Relaxed structures from a DFT study of a single Ru adatom at a B step (with a triangular microfacet), with Cu in every third site of its edge, of Ru(0001)

They can include metastable forms and reference structures, such as a clean host or a free molecule. Learned potentials proposed many of the starting structures, and made any amorphous part.

A clean slab (CuRu107, net moment 2.4 μB), relaxed in r2SCAN+rVV10 with the first 54 atoms held:
108
Lattice="8.0898 0 0 0 19.1606 0 0 0 24.7" pbc="T T F"
Ru 1.348 0.453 2
Ru 4.044 0.453 2
Ru 6.741 0.453 2
Ru 1.348 11.552 2.346
Ru 4.044 11.552 2.346
Ru 6.741 11.552 2.346
Ru -0.001 2.73 2.518
Ru 2.696 2.73 2.518
Ru 5.393 2.73 2.518
Ru -0.001 13.829 2.864
Ru 2.696 13.829 2.864
Ru 5.393 13.829 2.864
Ru 1.348 5.007 3.037
Ru 4.044 5.007 3.037
Ru 6.741 5.007 3.037
Ru 1.348 16.106 3.382
Ru 4.044 16.106 3.382
Ru 6.741 16.106 3.382
Ru -0.001 7.284 3.555
Ru 2.696 7.284 3.555
Ru 5.393 7.284 3.555
Ru -0.001 18.383 3.901
Ru 2.696 18.383 3.901
Ru 5.393 18.383 3.901
Ru 1.348 9.561 4.074
Ru 4.044 9.561 4.074
Ru 6.741 9.561 4.074
Ru 1.348 1.499 4.419
Ru 4.044 1.499 4.419
Ru 6.741 1.499 4.419
Ru -0.001 11.838 4.592
Ru 2.696 11.838 4.592
Ru 5.393 11.838 4.592
Ru -0.001 3.776 4.937
Ru 2.696 3.776 4.937
Ru 5.393 3.776 4.937
Ru 1.348 14.116 5.11
Ru 4.044 14.116 5.11
Ru 6.741 14.116 5.11
Ru 1.348 6.053 5.456
Ru 4.044 6.053 5.456
Ru 6.741 6.053 5.456
Ru -0.001 16.393 5.629
Ru 2.696 16.393 5.629
Ru 5.393 16.393 5.629
Ru -0.001 8.33 5.974
Ru 2.696 8.33 5.974
Ru 5.393 8.33 5.974
Ru 1.348 18.67 6.147
Ru 4.044 18.67 6.147
Ru 6.741 18.67 6.147
Ru 1.348 10.608 6.493
Ru 4.044 10.608 6.493
Ru 6.741 10.608 6.493
Ru 2.696 1.809 6.67
Ru 5.394 1.807 6.668
Ru 8.088 1.807 6.668
Ru 2.696 12.899 7.018
Ru 5.4 12.902 7.008
Ru 8.082 12.902 7.008
Ru 1.347 4.069 7.192
Ru 4.045 4.069 7.192
Ru 6.741 4.07 7.193
Ru 1.346 15.18 7.531
Ru 4.046 15.18 7.531
Ru 6.741 15.176 7.543
Ru 2.696 6.337 7.692
Ru 5.394 6.348 7.699
Ru 8.088 6.348 7.699
Ru 2.696 17.444 8.038
Ru 5.393 17.449 8.037
Ru 8.088 17.449 8.037
Ru 1.347 8.621 8.223
Ru 4.045 8.621 8.223
Ru 6.741 8.627 8.217
Ru 1.348 0.562 8.563
Ru 4.044 0.562 8.563
Ru 6.741 0.559 8.56
Ru 0.008 10.887 8.722
Ru 2.696 10.921 8.709
Ru 5.384 10.887 8.722
Ru 0 2.875 9.092
Ru 2.696 2.87 9.085
Ru 5.392 2.875 9.092
Ru 1.356 13.213 9.259
Ru 4.036 13.213 9.259
Ru 6.741 13.221 9.295
Ru 1.343 5.136 9.534
Ru 4.049 5.136 9.534
Ru 6.741 5.114 9.529
Ru 2.696 15.444 9.702
Ru 0 15.459 9.71
Ru 5.392 15.459 9.71
Ru 0.014 7.426 10.049
Ru 2.696 7.385 10.037
Ru 5.378 7.426 10.049
Ru 1.348 17.774 10.211
Ru 4.044 17.774 10.211
Ru 6.741 17.767 10.21
Ru 1.342 9.654 10.548
Ru 4.05 9.654 10.548
Ru 6.741 9.689 10.55
Ru 2.696 0.77 10.686
Ru 5.394 0.769 10.685
Ru 8.088 0.769 10.685
Ru 5.431 11.861 11.01
Ru 8.051 11.861 11.01
Cu 2.696 11.883 11.067

A clean slab (CuRu107), relaxed in PBEsol with the first 54 atoms held:
108
Lattice="8.0733 0 0 0 19.1215 0 0 0 24.6496" pbc="T T F"
Ru 1.345 0.452 1.996
Ru 4.036 0.452 1.996
Ru 6.727 0.452 1.996
Ru 1.345 11.528 2.341
Ru 4.036 11.528 2.341
Ru 6.727 11.528 2.341
Ru -0.001 2.725 2.513
Ru 2.691 2.725 2.513
Ru 5.382 2.725 2.513
Ru -0.001 13.8 2.858
Ru 2.691 13.8 2.858
Ru 5.382 13.8 2.858
Ru 1.345 4.997 3.03
Ru 4.036 4.997 3.03
Ru 6.727 4.997 3.03
Ru 1.345 16.073 3.375
Ru 4.036 16.073 3.375
Ru 6.727 16.073 3.375
Ru -0.001 7.269 3.548
Ru 2.691 7.269 3.548
Ru 5.382 7.269 3.548
Ru -0.001 18.345 3.893
Ru 2.691 18.345 3.893
Ru 5.382 18.345 3.893
Ru 1.345 9.542 4.065
Ru 4.036 9.542 4.065
Ru 6.727 9.542 4.065
Ru 1.345 1.496 4.41
Ru 4.036 1.496 4.41
Ru 6.727 1.496 4.41
Ru -0.001 11.814 4.582
Ru 2.691 11.814 4.582
Ru 5.382 11.814 4.582
Ru -0.001 3.769 4.927
Ru 2.691 3.769 4.927
Ru 5.382 3.769 4.927
Ru 1.345 14.087 5.1
Ru 4.036 14.087 5.1
Ru 6.727 14.087 5.1
Ru 1.345 6.041 5.445
Ru 4.036 6.041 5.445
Ru 6.727 6.041 5.445
Ru -0.001 16.359 5.617
Ru 2.691 16.359 5.617
Ru 5.382 16.359 5.617
Ru -0.001 8.313 5.962
Ru 2.691 8.313 5.962
Ru 5.382 8.313 5.962
Ru 1.345 18.632 6.134
Ru 4.036 18.632 6.134
Ru 6.727 18.632 6.134
Ru 1.345 10.586 6.479
Ru 4.036 10.586 6.479
Ru 6.727 10.586 6.479
Ru 2.691 1.804 6.657
Ru 5.382 1.802 6.655
Ru 8.072 1.802 6.655
Ru 2.691 12.87 7.004
Ru 5.389 12.874 6.994
Ru 8.066 12.874 6.994
Ru 1.344 4.061 7.179
Ru 4.037 4.061 7.179
Ru 6.727 4.061 7.18
Ru 1.343 15.147 7.518
Ru 4.038 15.147 7.518
Ru 6.727 15.143 7.529
Ru 2.691 6.324 7.678
Ru 5.383 6.333 7.684
Ru 8.072 6.333 7.684
Ru 2.691 17.406 8.021
Ru 5.382 17.41 8.021
Ru 8.072 17.41 8.021
Ru 1.345 8.603 8.209
Ru 4.036 8.603 8.209
Ru 6.727 8.607 8.201
Ru 1.345 0.562 8.544
Ru 4.036 0.562 8.544
Ru 6.727 0.559 8.542
Ru 0.008 10.864 8.706
Ru 2.691 10.896 8.693
Ru 5.373 10.864 8.706
Ru -0.001 2.866 9.078
Ru 2.691 2.861 9.072
Ru 5.381 2.866 9.078
Ru 1.353 13.183 9.243
Ru 4.029 13.183 9.243
Ru 6.727 13.191 9.276
Ru 1.341 5.126 9.518
Ru 4.04 5.126 9.518
Ru 6.727 5.107 9.513
Ru 0 15.428 9.694
Ru 2.691 15.415 9.685
Ru 5.381 15.428 9.694
Ru 0.012 7.406 10.03
Ru 2.691 7.369 10.02
Ru 5.369 7.406 10.03
Ru 1.346 17.732 10.19
Ru 4.035 17.732 10.19
Ru 6.727 17.726 10.189
Ru 1.338 9.63 10.53
Ru 4.043 9.63 10.53
Ru 6.727 9.663 10.531
Ru 2.691 0.762 10.661
Ru 5.383 0.761 10.661
Ru 8.072 0.761 10.661
Ru 5.423 11.831 10.99
Ru 8.032 11.831 10.99
Cu 2.691 11.851 11.044

A clean slab (CuRu107), relaxed in RPBE with the first 54 atoms held:
108
Lattice="8.2032 0 0 0 19.4292 0 0 0 25.0463" pbc="T T F"
Ru 1.367 0.46 2.028
Ru 4.101 0.46 2.028
Ru 6.835 0.46 2.028
Ru 1.367 11.714 2.379
Ru 4.101 11.714 2.379
Ru 6.835 11.714 2.379
Ru -0.001 2.769 2.554
Ru 2.734 2.769 2.554
Ru 5.468 2.769 2.554
Ru -0.001 14.023 2.904
Ru 2.734 14.023 2.904
Ru 5.468 14.023 2.904
Ru 1.367 5.077 3.079
Ru 4.101 5.077 3.079
Ru 6.835 5.077 3.079
Ru 1.367 16.331 3.43
Ru 4.101 16.331 3.43
Ru 6.835 16.331 3.43
Ru -0.001 7.386 3.605
Ru 2.734 7.386 3.605
Ru 5.468 7.386 3.605
Ru -0.001 18.64 3.955
Ru 2.734 18.64 3.955
Ru 5.468 18.64 3.955
Ru 1.367 9.695 4.131
Ru 4.101 9.695 4.131
Ru 6.835 9.695 4.131
Ru 1.367 1.52 4.481
Ru 4.101 1.52 4.481
Ru 6.835 1.52 4.481
Ru -0.001 12.005 4.656
Ru 2.734 12.005 4.656
Ru 5.468 12.005 4.656
Ru -0.001 3.829 5.007
Ru 2.734 3.829 5.007
Ru 5.468 3.829 5.007
Ru 1.367 14.313 5.182
Ru 4.101 14.313 5.182
Ru 6.835 14.313 5.182
Ru 1.367 6.138 5.532
Ru 4.101 6.138 5.532
Ru 6.835 6.138 5.532
Ru -0.001 16.622 5.707
Ru 2.734 16.622 5.707
Ru 5.468 16.622 5.707
Ru -0.001 8.447 6.058
Ru 2.734 8.447 6.058
Ru 5.468 8.447 6.058
Ru 1.367 18.931 6.233
Ru 4.101 18.931 6.233
Ru 6.835 18.931 6.233
Ru 1.367 10.756 6.584
Ru 4.101 10.756 6.584
Ru 6.835 10.756 6.584
Ru 2.734 1.833 6.761
Ru 5.469 1.83 6.76
Ru 8.202 1.83 6.76
Ru 2.734 13.078 7.115
Ru 5.476 13.082 7.103
Ru 8.195 13.082 7.103
Ru 1.366 4.126 7.292
Ru 4.102 4.126 7.292
Ru 6.835 4.127 7.293
Ru 1.365 15.393 7.636
Ru 4.103 15.393 7.636
Ru 6.835 15.388 7.648
Ru 2.734 6.426 7.799
Ru 5.469 6.436 7.806
Ru 8.201 6.436 7.806
Ru 2.734 17.687 8.149
Ru 5.469 17.692 8.148
Ru 8.202 17.692 8.148
Ru 1.367 8.742 8.34
Ru 4.101 8.742 8.34
Ru 6.835 8.746 8.333
Ru 1.367 0.572 8.684
Ru 4.1 0.572 8.684
Ru 6.835 0.569 8.682
Ru 0.008 11.038 8.846
Ru 5.459 11.038 8.846
Ru 2.734 11.074 8.834
Ru -0.001 2.914 9.213
Ru 2.734 2.908 9.206
Ru 5.468 2.914 9.213
Ru 1.374 13.396 9.383
Ru 4.094 13.396 9.383
Ru 6.835 13.405 9.422
Ru 1.361 5.208 9.664
Ru 4.106 5.208 9.664
Ru 6.835 5.187 9.659
Ru 0 15.677 9.841
Ru 2.734 15.66 9.832
Ru 5.467 15.677 9.841
Ru 0.014 7.53 10.187
Ru 2.734 7.489 10.175
Ru 5.453 7.53 10.187
Ru 1.368 18.021 10.35
Ru 4.1 18.021 10.35
Ru 6.835 18.014 10.348
Ru 1.358 9.782 10.695
Ru 4.109 9.782 10.695
Ru 6.835 9.82 10.698
Ru 2.734 0.771 10.836
Ru 5.469 0.77 10.835
Ru 8.202 0.77 10.835
Ru 5.518 12.024 11.165
Ru 8.153 12.024 11.165
Cu 2.734 12.054 11.252
